Relaxed structures: GaN/AlN on Al0.1875Ga0.8125N(0001)

Each layer is strained to the substrate's lattice, and an alloy is one quasirandom cell.

A superlattice of the two layers (Al6Ga6N12), relaxed in r2SCAN:
24
Lattice="3.167 0 0 -1.5835 2.7427 0 0 0 30.3005" pbc="T T T"
N 1.584 0.914 0.651
Ga 0 1.828 1.293
N 0 1.829 3.253
Ga 1.584 0.914 3.884
N 1.584 0.914 5.845
Ga 0 1.829 6.477
N 0 1.829 8.438
Ga 1.584 0.914 9.071
N 1.584 0.914 11.032
Ga 0 1.829 11.663
N 0 1.828 13.624
Ga 1.584 0.914 14.258
N 1.583 0.914 16.224
Al 0 1.828 16.779
N 0 1.828 18.669
Al 1.583 0.914 19.235
N 1.583 0.914 21.125
Al 0 1.828 21.692
N 0 1.828 23.582
Al 1.583 0.914 24.149
N 1.583 0.914 26.039
Al 0 1.828 26.606
N 0 1.828 28.496
Al 1.583 0.914 29.061
